Relaxed structures: Cmcm LaRh(010) on P-3m1 SrZn2As2(10-11)

4 cells of LaRh(010) on 2 of SrZn2As2(10-11), with [001] along [1-210]; the film is strained by +2.5% and +2.2% in the plane and −4.0% along its normal. The learned potential PET-MAD placed the film on the substrate, for up to three pairs of terminations. DFT then relaxed up to 6 Å on each side of the interface, with the rest of the substrate held and the rest of the film rigid, and the same atoms of each slab alone.

The interface (28 As, 16 La, 16 Rh, 14 Sr and 28 Zn atoms), relaxed in r2SCAN+rVV10:
102
Lattice="4.2022 0 0 0 16.2186 0 0 0 44.8" pbc="T T F"
Zn 4.199 2.88 6.785
Zn 2.098 10.989 6.785
As 2.097 4.111 6.939
As 4.198 12.22 6.939
Sr 4.194 6.382 7.122
Sr 2.092 14.491 7.122
As 4.194 0.538 7.32
As 2.093 8.647 7.32
Zn 2.095 1.651 8.243
Zn 4.196 9.76 8.243
Zn 2.102 4.517 9.458
Zn 0.001 12.626 9.458
As 4.2 5.735 10.195
As 2.099 13.845 10.195
Sr 2.096 8.035 10.428
Sr 4.197 16.145 10.428
As 2.098 2.232 10.663
As 4.199 10.341 10.663
Zn 0 3.435 11.377
Zn 2.101 11.545 11.377
Zn 0 6.194 12.707
Zn 2.101 14.303 12.707
As 2.101 7.382 13.468
As 0 15.491 13.468
Sr 2.101 1.577 13.668
Sr 0 9.686 13.668
As 0 3.88 13.869
As 2.101 11.99 13.869
Zn 2.101 5.069 14.63
Zn 0 13.178 14.63
Zn 2.101 7.827 15.959
Zn 0 15.936 15.959
As 2.101 0.906 16.72
As 0 9.015 16.72
Sr 0 3.21 16.921
Sr 2.101 11.319 16.921
As 2.101 5.514 17.121
As 0 13.623 17.121
Zn 0 6.702 17.882
Zn 2.101 14.811 17.882
Zn 2.101 1.351 19.211
Zn 0 9.46 19.211
As 0 2.539 19.972
As 2.101 10.648 19.972
Sr 2.101 4.843 20.173
Sr 0 12.952 20.173
As 0 7.147 20.373
As 2.101 15.256 20.373
Zn 0 0.226 21.134
Zn 2.101 8.335 21.134
Zn 0 2.984 22.464
Zn 2.101 11.093 22.464
As 2.13 4.184 23.209
As 4.174 12.293 23.209
Sr 0.055 6.473 23.442
Sr 2.046 14.582 23.442
As 4.105 0.668 23.612
As 2.199 8.777 23.612
Zn 1.977 1.873 24.322
Zn 0.124 9.983 24.322
Zn 2.133 4.682 25.683
Zn 4.172 12.792 25.683
As 0.09 5.847 26.546
As 2.012 13.957 26.546
Sr 3.944 0.099 26.677
Sr 2.36 8.208 26.677
As 1.769 2.381 26.774
As 0.333 10.491 26.774
Zn 3.724 3.589 27.759
Zn 2.579 11.698 27.759
La 1.187 5.753 29.505
La 0.911 13.862 29.505
La 1.487 1.822 29.727
La 0.613 9.931 29.727
Rh 3.518 3.773 30.331
Rh 2.826 7.824 30.262
Rh 2.779 11.882 30.331
Rh 3.477 15.933 30.263
Rh 1.3 3.78 32.237
Rh 0.846 7.816 32.161
Rh 0.795 11.889 32.237
Rh 1.255 15.925 32.16
La 3.179 5.843 32.721
La 3.122 13.952 32.721
La 3.287 1.71 32.8
La 3.014 9.819 32.8
La 1.05 3.781 35.217
La 1.05 7.836 35.217
La 1.05 11.89 35.217
La 1.05 15.945 35.217
Rh 3.15 1.757 35.727
Rh 3.15 5.811 35.727
Rh 3.15 9.866 35.727
Rh 3.15 13.921 35.727
Rh 1.042 1.722 37.643
Rh 1.042 5.777 37.643
Rh 1.042 9.831 37.643
Rh 1.042 13.886 37.643
La 3.153 3.76 38.225
La 3.153 7.815 38.225
La 3.153 11.87 38.225
La 3.153 15.924 38.225

The strained slab of Cmcm LaRh(010) alone (16 La and 16 Rh atoms), relaxed in r2SCAN+rVV10:
32
Lattice="4.2022 0 0 0 16.2186 0 0 0 21.6" pbc="T T F"
La 0.987 1.782 6.422
La 1.132 5.818 6.407
La 0.976 9.895 6.419
La 1.125 13.931 6.412
Rh 3.39 3.597 7.02
Rh 2.903 7.621 7.041
Rh 3.374 11.7 7.019
Rh 2.91 15.735 7.034
Rh 1.218 3.79 8.933
Rh 0.875 7.858 8.927
Rh 1.207 11.903 8.932
Rh 0.881 15.965 8.926
La 3.155 1.728 9.521
La 3.154 5.779 9.52
La 3.152 9.839 9.522
La 3.151 13.889 9.522
La 1.051 3.775 11.98
La 1.051 7.83 11.98
La 1.051 11.884 11.98
La 1.051 15.939 11.98
Rh 3.151 1.751 12.49
Rh 3.151 5.806 12.49
Rh 3.151 9.86 12.49
Rh 3.151 13.915 12.49
Rh 1.043 1.716 14.406
Rh 1.043 5.771 14.406
Rh 1.043 9.825 14.406
Rh 1.043 13.88 14.406
La 3.155 3.754 14.988
La 3.155 7.809 14.988
La 3.155 11.864 14.988
La 3.155 15.918 14.988
